Relaxed crystal structures

CrSbO4 (I41md), relaxed in r2SCAN:
{"group": "I4_1md", "cell": {"a": 6.508, "c": 6.121}, "sites": [["Cr", "4a", 0, 0, 0], ["Sb", "4a", 0, 0, 0.5125], ["O", "8b", 0, 0.3044, 0.0055], ["O", "8b", 0, 0.3083, 0.508]]}

CrVO4 (I41md), relaxed in r2SCAN:
{"group": "I4_1md", "cell": {"a": 6.381, "c": 5.724}, "sites": [["Cr", "4a", 0, 0, 0], ["V", "4a", 0, 0, 0.5102], ["O", "8b", 0, 0.3021, -0.0148], ["O", "8b", 0, 0.3071, 0.5096]]}

MnCrO4 (I41md), relaxed in r2SCAN:
{"group": "I4_1md", "cell": {"a": 6.216, "c": 5.782}, "sites": [["Cr", "4a", 0, 0, 0], ["Mn", "4a", 0, 0, 0.5029], ["O", "8b", 0, 0.302, 0], ["O", "8b", 0, 0.3045, 0.5053]]}

MnSbO4 (I41md), relaxed in r2SCAN:
{"group": "I4_1md", "cell": {"a": 6.542, "c": 6.171}, "sites": [["Mn", "4a", 0, 0, 0], ["Sb", "4a", 0, 0, 0.5164], ["O", "8b", 0, 0.3039, 0.0098], ["O", "8b", 0, 0.3073, 0.5161]]}

MnNbO4 (I41md), relaxed in r2SCAN:
{"group": "I4_1md", "cell": {"a": 6.701, "c": 5.951}, "sites": [["Mn", "4a", 0, 0, 0], ["Nb", "4a", 0, 0, 0.4912], ["O", "8b", 0, 0.1865, 0.2451], ["O", "8b", 0, 0.1973, 0.7523]]}

MnVO4 (I41md), relaxed in r2SCAN:
{"group": "I4_1md", "cell": {"a": 6.27, "c": 5.815}, "sites": [["Mn", "4a", 0, 0, 0], ["V", "4a", 0, 0, 0.4975], ["O", "8b", 0, 0.1935, 0.2503], ["O", "8b", 0, 0.1991, 0.7596]]}

MnVO4 (P21/c), relaxed in r2SCAN:
{"group": "P2_1/c", "cell": {"a": 5.79, "b": 4.447, "c": 5.312, "beta": 123.19}, "sites": [["Mn", "2a", 0, 0, 0], ["V", "2b", 0.5, 0, 0], ["O", "4e", 0.1524, 0.3049, 0.3066], ["O", "4e", 0.6536, 0.3059, 0.301]]}

MnVO4 (P-421m), relaxed in r2SCAN:
{"group": "P-42_1m", "cell": {"a": 4.448, "c": 5.751}, "sites": [["Mn", "2c", 0, 0.5, 0.1229], ["V", "2c", 0, 0.5, 0.6317], ["O", "4e", 0.302, 0.802, 0.1216], ["O", "4e", 0.3037, 0.8037, 0.6271]]}

CrMoO4 (I41md), relaxed in r2SCAN:
{"group": "I4_1md", "cell": {"a": 6.414, "c": 6.152}, "sites": [["Cr", "4a", 0, 0, 0], ["Mo", "4a", 0, 0, 0.5161], ["O", "8b", 0, 0.3068, 0.0016], ["O", "8b", 0, 0.2959, 0.4873]]}

CrWO4 (I41md), relaxed in r2SCAN:
{"group": "I4_1md", "cell": {"a": 6.433, "c": 6.168}, "sites": [["Cr", "4a", 0, 0, 0], ["W", "4a", 0, 0, 0.5144], ["O", "8b", 0, 0.3078, 0.001], ["O", "8b", 0, 0.2986, 0.4944]]}

MnNbO4 (C2/m), relaxed in r2SCAN:
{"group": "C2/m", "cell": {"a": 12.026, "b": 3.856, "c": 6.899, "beta": 106.63}, "sites": [["Mn", "4i", 0.2009, 0, 0.3078], ["Nb", "4i", 0.1052, 0, 0.7325], ["O", "4i", 0.1317, 0, 0.9976], ["O", "4i", 0.2665, 0, 0.6651], ["O", "4i", 0.0588, 0, 0.3707], ["O", "4i", 0.36, 0, 0.2982]]}
